Relaxed structures from a DFT study of an adatom of W on free-standing monolayer 2H-MoTe2

They can include metastable forms and reference structures, such as a clean host or a free molecule. Learned potentials proposed many of the starting structures, and made any amorphous part.

A slab (Mo36Te72W, charge +1, net moment 5 μB), relaxed in HSE06:
109
Lattice="21.0747 0 0 -10.5374 18.2512 0 0 0 20" pbc="T T F"
Te 10.538 2.031 7.447
Te 8.782 5.07 7.445
Te 12.293 5.07 7.445
Te -3.514 8.11 7.448
Te 3.514 8.11 7.448
Te 7.028 8.11 7.447
Te 10.538 8.111 7.445
Te 14.047 8.11 7.447
Te -5.271 11.153 7.448
Te -1.758 11.152 7.449
Te 1.759 11.152 7.449
Te 5.272 11.154 7.448
Te 0 14.198 7.448
Te -1.757 17.24 7.448
Te 1.758 17.24 7.448
Te 3.511 2.027 7.506
Te 7.02 2.032 7.468
Te 14.055 2.032 7.468
Te 17.564 2.027 7.506
Te -1.76 5.052 7.492
Te 1.761 5.052 7.492
Te 5.27 5.063 7.468
Te 15.806 5.064 7.468
Te 0 8.093 7.468
Te 8.787 11.156 7.468
Te 12.288 11.156 7.468
Te -7.042 14.201 7.492
Te -3.528 14.205 7.467
Te 3.529 14.205 7.468
Te 7.043 14.201 7.492
Te 10.538 14.197 7.506
Te -5.282 17.25 7.492
Te 5.282 17.25 7.492
Te 0 1.985 7.634
Te -8.818 17.259 7.634
Te 8.818 17.259 7.634
Mo 10.538 0.001 9.236
Mo 8.787 3.048 9.24
Mo 12.288 3.048 9.24
Mo 7.033 6.086 9.24
Mo 10.538 6.084 9.233
Mo 14.042 6.086 9.24
Mo -5.269 9.125 9.236
Mo -1.761 9.126 9.24
Mo 1.762 9.126 9.24
Mo 5.27 9.125 9.236
Mo 8.784 9.118 9.24
Mo 12.292 9.118 9.24
Mo -3.515 12.163 9.24
Mo 0 12.168 9.234
Mo 3.515 12.163 9.24
Mo -1.753 15.214 9.24
Mo 1.754 15.214 9.24
Mo 3.562 0.035 9.325
Mo 7.044 0 9.255
Mo 14.031 0 9.255
Mo 17.513 0.035 9.326
Mo 5.274 3.045 9.276
Mo 15.801 3.045 9.276
Mo 1.811 3.067 9.326
Mo 19.264 3.067 9.326
Mo -3.521 6.1 9.255
Mo 0 6.073 9.275
Mo 3.522 6.1 9.255
Mo -7.015 12.152 9.255
Mo 7.016 12.152 9.255
Mo 10.537 12.161 9.276
Mo 8.787 15.15 9.325
Mo 12.288 15.149 9.325
Mo -5.278 15.215 9.275
Mo 5.278 15.215 9.275
Mo 0 0 9.484
Te 7.054 2.034 11.042
Te 10.538 2.03 11.026
Te 14.021 2.034 11.042
Te 5.288 5.092 11.042
Te 8.789 5.074 11.027
Te 12.286 5.074 11.027
Te 15.787 5.092 11.042
Te -3.52 8.131 11.035
Te 0 8.129 11.034
Te 3.52 8.131 11.035
Te 7.027 8.111 11.026
Te 10.538 8.103 11.027
Te 14.049 8.111 11.026
Te -5.256 11.137 11.035
Te 5.256 11.137 11.035
Te 8.772 11.126 11.042
Te 12.303 11.126 11.042
Te -1.753 11.155 11.026
Te 1.753 11.155 11.025
Te -3.498 14.187 11.034
Te 0 14.192 11.026
Te 3.498 14.187 11.034
Te -1.736 17.234 11.035
Te 1.736 17.234 11.035
Te 3.564 2.057 11.112
Te 17.512 2.058 11.112
Te -1.788 5.134 11.075
Te 1.789 5.134 11.075
Te -6.985 14.136 11.075
Te 6.986 14.136 11.075
Te 10.538 14.137 11.112
Te -5.197 17.233 11.075
Te 5.198 17.233 11.075
Te 0 2.237 11.152
Te -8.599 17.133 11.152
Te 8.6 17.133 11.152
W 0.001 0 12.555

A slab (Mo36Te72W, net moment 4 μB), relaxed in HSE06:
109
Lattice="21.0747 0 0 -10.5374 18.2512 0 0 0 20" pbc="T T F"
Te 3.57 2.002 7.468
Te 7.041 2.022 7.489
Te 10.537 2.021 7.47
Te 14.034 2.022 7.489
Te 17.505 2.002 7.468
Te 5.277 5.049 7.495
Te 15.798 5.049 7.495
Te -1.756 5.062 7.534
Te 1.757 5.062 7.535
Te 8.786 5.066 7.467
Te 12.288 5.066 7.467
Te -3.512 8.111 7.473
Te 0 8.128 7.461
Te 3.512 8.111 7.474
Te 7.026 8.107 7.474
Te 10.537 8.111 7.47
Te 14.049 8.107 7.474
Te -5.273 11.156 7.471
Te -1.76 11.157 7.475
Te 1.76 11.157 7.475
Te 5.273 11.156 7.471
Te 8.787 11.159 7.489
Te 12.288 11.159 7.489
Te -7.041 14.204 7.509
Te -3.523 14.202 7.486
Te 0 14.196 7.472
Te 3.524 14.202 7.486
Te 7.041 14.204 7.509
Te 10.537 14.208 7.526
Te -5.27 17.241 7.516
Te -1.752 17.231 7.47
Te 1.752 17.231 7.47
Te 5.27 17.241 7.516
Te -8.811 17.273 7.631
Te 8.811 17.274 7.631
Te 0 2.055 7.683
Mo 3.57 0.041 9.336
Mo 17.505 0.042 9.336
Mo 1.966 3.02 9.332
Mo 5.292 3.012 9.295
Mo 8.798 3.043 9.263
Mo 12.277 3.043 9.263
Mo 15.783 3.012 9.295
Mo 19.108 3.02 9.332
Mo 3.544 6.106 9.274
Mo 7.041 6.076 9.262
Mo 10.537 6.081 9.257
Mo 14.034 6.076 9.262
Mo 17.531 6.106 9.274
Mo 0 6.167 9.295
Mo -5.268 9.132 9.258
Mo -1.751 9.132 9.264
Mo 1.751 9.132 9.264
Mo 5.268 9.132 9.258
Mo 8.784 9.121 9.261
Mo 12.291 9.121 9.261
Mo -7.019 12.158 9.275
Mo -3.518 12.168 9.263
Mo 0 12.173 9.259
Mo 3.518 12.168 9.263
Mo 7.019 12.158 9.275
Mo 10.538 12.166 9.293
Mo -5.272 15.204 9.293
Mo -1.752 15.21 9.264
Mo 1.753 15.21 9.264
Mo 5.272 15.204 9.293
Mo 8.781 15.168 9.336
Mo 12.294 15.168 9.336
Mo -3.478 18.244 9.277
Mo 0 18.242 9.26
Mo 3.479 18.244 9.277
Mo 10.537 18.246 9.464
Te 7.025 8.108 11.043
Te 10.538 8.105 11.047
Te 14.05 8.108 11.043
Te -1.756 11.16 11.046
Te 1.757 11.16 11.046
Te 7.071 2.023 11.065
Te 10.538 2.02 11.052
Te 14.004 2.023 11.065
Te 0 2.279 11.067
Te -1.791 5.129 11.065
Te 1.792 5.129 11.065
Te 5.293 5.075 11.055
Te 8.792 5.07 11.051
Te 12.283 5.07 11.051
Te 15.782 5.075 11.055
Te -3.519 8.129 11.053
Te 3.52 8.129 11.053
Te 0 8.161 11.087
Te -5.26 11.142 11.055
Te 5.26 11.142 11.055
Te 8.774 11.132 11.06
Te 12.301 11.132 11.06
Te -6.992 14.147 11.09
Te 6.992 14.147 11.09
Te -3.498 14.186 11.058
Te 0 14.191 11.05
Te 3.498 14.186 11.058
Te 10.537 14.155 11.117
Te -5.199 17.226 11.085
Te -1.733 17.226 11.061
Te 1.734 17.226 11.061
Te 5.199 17.226 11.085
Te 3.613 2.024 11.179
Te 17.462 2.024 11.179
Te -8.619 17.159 11.166
Te 8.62 17.16 11.166
W 0.001 0.118 12.539

A slab (Mo36Te72W, net moment 6 μB), relaxed in HSE06:
109
Lattice="21.0747 0 0 -10.5374 18.2512 0 0 0 20" pbc="T T F"
Te 7.021 2.028 7.337
Te 10.537 2.027 7.326
Te 14.053 2.028 7.338
Te 5.266 5.067 7.337
Te 8.78 5.069 7.323
Te 12.293 5.069 7.323
Te 15.807 5.066 7.338
Te -3.512 8.111 7.328
Te 0 8.099 7.341
Te 3.511 8.111 7.328
Te 7.024 8.112 7.326
Te 10.537 8.112 7.323
Te 14.05 8.112 7.326
Te -5.269 11.154 7.327
Te -1.757 11.153 7.33
Te 1.756 11.153 7.33
Te 5.268 11.154 7.328
Te 8.782 11.156 7.338
Te 12.291 11.156 7.337
Te -3.523 14.201 7.341
Te 0 14.196 7.33
Te 3.522 14.201 7.341
Te -1.757 17.236 7.328
Te 1.756 17.236 7.328
Te 0 2.003 7.434
Te 3.512 2.028 7.356
Te 17.562 2.028 7.357
Te -1.759 5.058 7.353
Te 1.758 5.058 7.353
Te -7.037 14.199 7.352
Te 7.036 14.199 7.353
Te 10.537 14.195 7.357
Te -8.803 17.249 7.434
Te -5.278 17.245 7.352
Te 5.277 17.245 7.353
Te 8.802 17.249 7.434
Mo 10.537 -0.001 9.114
Mo 5.272 3.044 9.134
Mo 8.784 3.044 9.114
Mo 12.29 3.044 9.114
Mo 15.801 3.044 9.134
Mo -3.517 6.095 9.125
Mo 0 6.076 9.139
Mo 3.516 6.095 9.125
Mo 7.028 6.085 9.114
Mo 10.537 6.084 9.11
Mo 14.045 6.085 9.114
Mo -5.268 9.126 9.114
Mo -1.759 9.126 9.118
Mo 1.758 9.126 9.118
Mo 5.267 9.126 9.114
Mo 8.781 9.121 9.114
Mo 12.292 9.121 9.114
Mo -7.017 12.158 9.124
Mo -3.514 12.165 9.118
Mo 0 12.167 9.116
Mo 3.513 12.165 9.119
Mo 7.016 12.158 9.125
Mo 10.537 12.162 9.134
Mo -5.275 15.213 9.138
Mo -1.755 15.211 9.118
Mo 1.754 15.211 9.118
Mo 5.275 15.213 9.139
Mo -3.501 18.249 9.124
Mo 3.5 18.249 9.125
Mo 0 0 9.246
Mo 3.544 0.027 9.163
Mo 17.53 0.027 9.163
Mo 1.795 3.055 9.163
Mo 19.278 3.055 9.163
Mo 8.789 15.168 9.163
Mo 12.285 15.168 9.163
Te 7.04 2.031 10.909
Te 10.537 2.029 10.901
Te 14.034 2.031 10.909
Te -1.775 5.102 10.931
Te 1.774 5.102 10.931
Te 5.279 5.082 10.909
Te 8.785 5.072 10.9
Te 12.289 5.072 10.9
Te 15.795 5.082 10.91
Te -3.517 8.122 10.909
Te -0.001 8.119 10.909
Te 3.516 8.122 10.909
Te 7.025 8.111 10.901
Te 10.537 8.107 10.9
Te 14.049 8.111 10.901
Te -5.262 11.145 10.909
Te 5.261 11.145 10.909
Te 8.776 11.138 10.909
Te 12.298 11.138 10.909
Te -1.755 11.154 10.905
Te 1.754 11.154 10.905
Te -7.007 14.163 10.93
Te -3.506 14.191 10.909
Te -0.001 14.193 10.905
Te 3.505 14.191 10.909
Te 7.006 14.163 10.931
Te -5.232 17.237 10.93
Te -1.746 17.235 10.909
Te 1.745 17.235 10.909
Te 5.231 17.237 10.931
Te 3.545 2.047 10.957
Te 17.529 2.047 10.957
Te 0 2.146 10.999
Te 10.537 14.157 10.957
Te -8.679 17.178 10.999
Te 8.679 17.178 10.999
W 0 0 12.677

A slab (Mo36Te72W, charge -1, net moment 7 μB), relaxed in HSE06:
109
Lattice="21.0747 0 0 -10.5374 18.2512 0 0 0 20" pbc="T T F"
Te 7.022 2.029 7.349
Te 10.538 2.027 7.336
Te 5.268 5.068 7.349
Te 8.781 5.07 7.336
Te 12.294 5.07 7.336
Te 15.807 5.067 7.349
Te -3.511 8.112 7.341
Te 0 8.103 7.349
Te 3.511 8.112 7.341
Te 7.024 8.113 7.335
Te 10.537 8.113 7.336
Te 14.051 8.113 7.336
Te -5.268 11.155 7.341
Te -1.756 11.153 7.34
Te 1.756 11.154 7.34
Te 5.268 11.155 7.341
Te 8.783 11.156 7.349
Te 12.291 11.156 7.349
Te -3.519 14.199 7.349
Te 0 14.195 7.34
Te 3.519 14.2 7.349
Te -1.757 17.236 7.341
Te 1.757 17.236 7.341
Te 3.515 2.031 7.371
Te 14.053 2.029 7.35
Te 17.56 2.029 7.372
Te -1.757 5.061 7.368
Te 1.757 5.062 7.367
Te -7.032 14.2 7.368
Te 7.032 14.199 7.367
Te 10.537 14.192 7.371
Te -5.275 17.242 7.367
Te 5.276 17.242 7.367
Te 0 2.001 7.461
Te -8.803 17.25 7.462
Te 8.804 17.25 7.462
Mo 7.038 0.001 9.134
Mo 10.538 0 9.123
Mo 14.037 0 9.135
Mo 5.278 3.048 9.145
Mo 8.787 3.043 9.123
Mo 12.288 3.043 9.123
Mo 15.798 3.048 9.145
Mo -3.519 6.095 9.135
Mo 0 6.089 9.149
Mo 3.52 6.095 9.134
Mo 7.029 6.089 9.123
Mo 10.538 6.084 9.119
Mo 14.046 6.088 9.123
Mo -5.268 9.126 9.123
Mo -1.755 9.128 9.127
Mo 1.755 9.128 9.127
Mo 5.269 9.126 9.123
Mo 8.779 9.121 9.123
Mo 12.295 9.121 9.123
Mo -7.018 12.156 9.135
Mo -3.509 12.167 9.127
Mo 0 12.167 9.124
Mo 3.51 12.167 9.127
Mo 7.018 12.156 9.135
Mo 10.537 12.158 9.145
Mo -5.263 15.207 9.149
Mo -1.754 15.207 9.127
Mo 1.755 15.207 9.127
Mo 5.264 15.207 9.15
Mo 3.553 0.032 9.176
Mo 17.523 0.031 9.177
Mo 1.802 3.062 9.176
Mo 19.273 3.06 9.177
Mo 8.788 15.159 9.177
Mo 12.287 15.158 9.177
Mo 0 0.001 9.275
Te 7.043 2.033 10.917
Te 10.538 2.028 10.909
Te 14.033 2.032 10.917
Te -1.774 5.109 10.938
Te 1.774 5.109 10.939
Te 5.281 5.084 10.917
Te 8.785 5.072 10.905
Te 12.29 5.072 10.906
Te 15.794 5.083 10.918
Te -3.516 8.123 10.914
Te 0 8.125 10.919
Te 3.516 8.124 10.913
Te 7.025 8.112 10.909
Te 10.537 8.107 10.906
Te 14.05 8.112 10.909
Te -5.26 11.145 10.914
Te 5.26 11.145 10.914
Te 8.776 11.136 10.918
Te 12.299 11.137 10.917
Te -1.753 11.155 10.911
Te 1.754 11.155 10.911
Te -7 14.161 10.938
Te -3.5 14.188 10.92
Te 0 14.192 10.911
Te 3.501 14.189 10.919
Te 7 14.16 10.939
Te -5.226 17.234 10.938
Te -1.744 17.235 10.913
Te 1.744 17.235 10.914
Te 5.226 17.234 10.939
Te 17.526 2.05 10.967
Te 3.55 2.051 10.966
Te 0.001 2.154 11.007
Te 10.537 14.152 10.967
Te -8.671 17.174 11.006
Te 8.672 17.174 11.006
W 0 -0.001 12.665

A slab (Mo36Te72W, charge +1, net moment 5 μB), relaxed in rev-vdW-DF2:
109
Lattice="21.2289 0 0 -10.6145 18.3848 0 0 0 20" pbc="T T F"
Te 3.537 2.041 7.524
Te 7.072 2.047 7.489
Te 10.615 2.046 7.467
Te 14.159 2.047 7.489
Te 17.693 2.041 7.524
Te -1.772 5.09 7.512
Te 1.774 5.09 7.511
Te 5.309 5.099 7.489
Te 8.848 5.107 7.465
Te 12.384 5.107 7.465
Te 15.922 5.099 7.489
Te -3.539 8.168 7.47
Te 0.001 8.152 7.49
Te 3.541 8.168 7.47
Te 7.08 8.169 7.466
Te 10.616 8.169 7.465
Te 14.151 8.169 7.467
Te -5.309 11.235 7.47
Te -1.77 11.234 7.471
Te 1.772 11.233 7.471
Te 5.311 11.234 7.469
Te 8.853 11.237 7.489
Te 12.378 11.237 7.489
Te -7.092 14.304 7.512
Te -3.553 14.308 7.491
Te 0 14.301 7.471
Te 3.554 14.308 7.491
Te 7.093 14.303 7.511
Te 10.615 14.3 7.524
Te -5.319 17.375 7.511
Te -1.77 17.366 7.47
Te 1.771 17.366 7.469
Te 5.319 17.374 7.511
Te 0 2.001 7.655
Te -8.881 17.383 7.655
Te 8.88 17.383 7.656
Mo 7.096 0 9.298
Mo 10.615 0.002 9.279
Mo 14.134 0 9.299
Mo 5.313 3.066 9.319
Mo 8.852 3.07 9.282
Mo 12.378 3.07 9.283
Mo 15.918 3.067 9.319
Mo -3.547 6.144 9.299
Mo 0.001 6.116 9.319
Mo 3.549 6.143 9.298
Mo 7.086 6.13 9.282
Mo 10.616 6.128 9.276
Mo 14.146 6.13 9.283
Mo -5.308 9.191 9.279
Mo -1.774 9.191 9.285
Mo 1.776 9.192 9.285
Mo 5.311 9.19 9.279
Mo 8.849 9.183 9.282
Mo 12.382 9.184 9.283
Mo -7.066 12.239 9.299
Mo 3.542 12.25 9.285
Mo 7.068 12.239 9.298
Mo -3.541 12.251 9.285
Mo 0.001 12.256 9.28
Mo 10.616 12.25 9.319
Mo -5.317 15.327 9.319
Mo -1.766 15.326 9.285
Mo 1.766 15.326 9.285
Mo 5.319 15.326 9.319
Mo 3.592 0.037 9.367
Mo 17.636 0.037 9.368
Mo 1.829 3.092 9.367
Mo 19.401 3.09 9.367
Mo 8.85 15.253 9.367
Mo 12.377 15.255 9.367
Mo 0.002 0 9.524
Te 7.106 2.049 11.108
Te 10.615 2.045 11.093
Te 14.124 2.049 11.108
Te 5.329 5.128 11.107
Te 8.854 5.111 11.093
Te 12.377 5.111 11.093
Te 15.902 5.128 11.108
Te -1.802 5.172 11.142
Te 1.804 5.173 11.143
Te -3.546 8.189 11.102
Te 0.001 8.187 11.101
Te 3.548 8.189 11.101
Te 7.08 8.169 11.093
Te 10.616 8.162 11.093
Te 14.152 8.169 11.092
Te -5.294 11.218 11.102
Te -1.766 11.236 11.093
Te 1.767 11.236 11.093
Te 5.296 11.217 11.102
Te 8.838 11.206 11.107
Te 12.393 11.206 11.108
Te -7.035 14.236 11.142
Te 7.036 14.235 11.143
Te -3.523 14.291 11.101
Te 0.001 14.296 11.094
Te 3.524 14.29 11.1
Te -5.232 17.359 11.142
Te -1.748 17.361 11.102
Te 1.749 17.361 11.102
Te 5.233 17.358 11.143
Te 3.589 2.071 11.178
Te 17.641 2.07 11.18
Te 0.001 2.266 11.226
Te 10.615 14.241 11.179
Te -8.65 17.25 11.226
Te 8.653 17.251 11.224
W 0.002 0 12.535

A slab (Mo36Te72W, net moment 6 μB), relaxed in rev-vdW-DF2:
109
Lattice="21.2289 0 0 -10.6145 18.3848 0 0 0 20" pbc="T T F"
Te 10.615 2.043 7.343
Te 8.846 5.107 7.341
Te 12.384 5.108 7.341
Te -3.537 8.169 7.346
Te 3.538 8.169 7.346
Te 7.077 8.172 7.343
Te 10.615 8.173 7.34
Te 14.153 8.172 7.343
Te -5.306 11.237 7.345
Te -1.768 11.233 7.347
Te 1.771 11.234 7.347
Te 5.309 11.236 7.345
Te 0.002 14.3 7.347
Te -1.768 17.363 7.345
Te 1.772 17.364 7.346
Te 3.538 2.041 7.378
Te 7.073 2.043 7.356
Te 14.158 2.044 7.357
Te 17.693 2.042 7.378
Te -1.771 5.093 7.374
Te 1.771 5.092 7.374
Te 5.306 5.102 7.357
Te 15.924 5.103 7.357
Te 0.001 8.157 7.36
Te 8.849 11.24 7.356
Te 12.383 11.241 7.356
Te -7.086 14.306 7.373
Te -3.546 14.305 7.359
Te 3.55 14.306 7.36
Te 7.09 14.306 7.374
Te 10.616 14.302 7.378
Te -5.315 17.371 7.373
Te 5.319 17.371 7.373
Te 0.001 2.012 7.469
Te -8.869 17.379 7.468
Te 8.872 17.379 7.468
Mo 10.615 6.13 9.15
Mo 3.575 0.027 9.21
Mo 7.091 -0.002 9.166
Mo 10.616 -0.001 9.154
Mo 14.141 -0.001 9.167
Mo 17.657 0.027 9.21
Mo 1.811 3.079 9.21
Mo 5.312 3.066 9.177
Mo 8.85 3.068 9.154
Mo 12.38 3.068 9.155
Mo 15.919 3.067 9.177
Mo 19.419 3.08 9.211
Mo -3.543 6.14 9.166
Mo 0 6.12 9.182
Mo 3.544 6.139 9.167
Mo 7.081 6.13 9.154
Mo 14.148 6.131 9.155
Mo -5.306 9.193 9.154
Mo -1.771 9.192 9.159
Mo 1.773 9.192 9.159
Mo 5.308 9.193 9.154
Mo 8.847 9.189 9.154
Mo 12.383 9.19 9.154
Mo -7.066 12.247 9.166
Mo 7.07 12.247 9.166
Mo -3.537 12.253 9.158
Mo 0.002 12.256 9.155
Mo 3.54 12.253 9.159
Mo 10.616 12.253 9.176
Mo -5.311 15.325 9.181
Mo -1.765 15.323 9.159
Mo 1.768 15.324 9.159
Mo 5.315 15.325 9.182
Mo 8.855 15.278 9.21
Mo 12.379 15.277 9.209
Mo 0.002 0 9.308
Te 7.095 2.047 10.974
Te 10.615 2.044 10.964
Te 14.136 2.047 10.974
Te 3.573 2.061 11.026
Te 17.657 2.062 11.026
Te -1.79 5.145 10.999
Te 1.79 5.144 10.999
Te 5.32 5.119 10.974
Te 8.85 5.11 10.963
Te 12.379 5.111 10.963
Te 15.909 5.12 10.974
Te -3.542 8.182 10.972
Te 0.001 8.179 10.973
Te 3.544 8.182 10.972
Te 7.078 8.171 10.964
Te 10.615 8.168 10.963
Te 14.152 8.172 10.963
Te -5.298 11.226 10.972
Te -1.765 11.235 10.967
Te 1.769 11.236 10.967
Te 5.301 11.226 10.972
Te 8.842 11.22 10.974
Te 12.39 11.221 10.973
Te -7.051 14.264 10.998
Te -3.527 14.294 10.972
Te 0.002 14.297 10.967
Te 3.531 14.295 10.972
Te 7.055 14.263 10.998
Te 10.617 14.261 11.026
Te -5.261 17.362 10.998
Te -1.755 17.361 10.972
Te 1.758 17.362 10.973
Te 5.265 17.362 10.999
Te 0.001 2.177 11.077
Te -8.726 17.295 11.077
Te 8.73 17.296 11.077
W 0.003 0 12.66

A slab (Mo36Te72W, charge -1, net moment 5 μB), relaxed in rev-vdW-DF2:
109
Lattice="21.2289 0 0 -10.6145 18.3848 0 0 0 20" pbc="T T F"
Te 7.063 2.046 7.427
Te 10.611 2.044 7.41
Te 14.157 2.046 7.415
Te 17.675 2.055 7.38
Te -1.76 5.091 7.446
Te 1.769 5.092 7.449
Te 5.3 5.104 7.434
Te 8.839 5.11 7.414
Te 12.38 5.111 7.401
Te 15.924 5.104 7.416
Te -3.533 8.175 7.403
Te 0.003 8.162 7.428
Te 3.534 8.17 7.428
Te 7.071 8.175 7.421
Te 10.609 8.177 7.415
Te 14.151 8.175 7.411
Te -5.307 11.237 7.41
Te -1.767 11.236 7.415
Te 1.771 11.236 7.42
Te 5.307 11.241 7.429
Te 8.845 11.246 7.435
Te 12.374 11.247 7.429
Te -7.085 14.303 7.434
Te -3.547 14.305 7.423
Te 0.002 14.299 7.415
Te 3.548 14.304 7.428
Te 7.089 14.31 7.448
Te -5.313 17.37 7.432
Te -1.769 17.363 7.408
Te 1.769 17.36 7.402
Te 5.326 17.369 7.444
Te -0.003 2.006 7.542
Te 3.525 2.047 7.453
Te 10.604 14.313 7.456
Te 8.876 17.39 7.542
Te -8.875 17.382 7.55
Mo 14.128 0.001 9.218
Mo 17.669 0.1 9.243
Mo 19.367 3.034 9.243
Mo 8.845 3.067 9.222
Mo 12.38 3.075 9.213
Mo 15.937 3.057 9.23
Mo 3.54 6.137 9.245
Mo 7.077 6.133 9.23
Mo 10.615 6.129 9.218
Mo 14.143 6.128 9.214
Mo -3.547 6.15 9.219
Mo -5.3 9.194 9.216
Mo -1.773 9.194 9.225
Mo 1.765 9.2 9.235
Mo 5.304 9.195 9.233
Mo 8.842 9.191 9.231
Mo 12.381 9.193 9.223
Mo -7.063 12.247 9.231
Mo -3.538 12.254 9.223
Mo 0.001 12.257 9.225
Mo 3.531 12.259 9.235
Mo 7.069 12.254 9.245
Mo -5.31 15.323 9.244
Mo -1.766 15.323 9.222
Mo 1.766 15.326 9.224
Mo -3.522 18.38 9.229
Mo 0.003 18.379 9.215
Mo 3.592 0.028 9.274
Mo 1.8 3.083 9.291
Mo 5.303 3.066 9.25
Mo 0.015 6.134 9.252
Mo 10.61 12.262 9.252
Mo 5.31 15.31 9.252
Mo 8.841 15.29 9.29
Mo 12.388 15.265 9.276
Mo -0.003 0.003 9.387
Te 7.089 2.043 11.039
Te 10.619 2.043 11.022
Te 14.145 2.048 11.025
Te -1.795 5.117 11.029
Te 5.316 5.116 11.05
Te 8.85 5.108 11.031
Te 12.383 5.108 11.028
Te 15.916 5.113 11.024
Te -3.541 8.177 11.036
Te -0.007 8.184 11.047
Te 3.536 8.184 11.047
Te 7.075 8.172 11.041
Te 10.616 8.167 11.032
Te 14.155 8.169 11.023
Te -5.297 11.223 11.035
Te -1.769 11.237 11.033
Te 1.763 11.24 11.044
Te 5.296 11.232 11.047
Te 12.39 11.226 11.041
Te -3.528 14.294 11.036
Te 0 14.301 11.033
Te 3.525 14.303 11.047
Te -1.752 17.362 11.034
Te 1.763 17.366 11.036
Te 5.284 17.387 11.03
Te 3.556 2.054 11.1
Te 17.661 2.063 11.119
Te 1.782 5.145 11.079
Te 8.841 11.226 11.051
Te -7.044 14.258 11.066
Te 7.049 14.274 11.079
Te 10.612 14.283 11.098
Te -8.694 17.282 11.139
Te -5.253 17.358 11.064
Te -0.02 2.179 11.213
Te 8.71 17.318 11.212
W -10.58 18.363 12.62
